Relaxed crystal structures

MgIn2S4 (P4122), relaxed in r2SCAN:
{"group": "P4_122", "cell": {"a": 7.602, "c": 10.761}, "sites": [["Mg", "4a", 0, 0.2419, 0], ["In", "4b", 0.5, 0.2396, 0], ["In", "4c", 0.2512, 0.2512, 0.375], ["S", "8d", 0.9876, 0.2466, 0.2397], ["S", "8d", 0.5216, 0.2474, 0.2432]]}
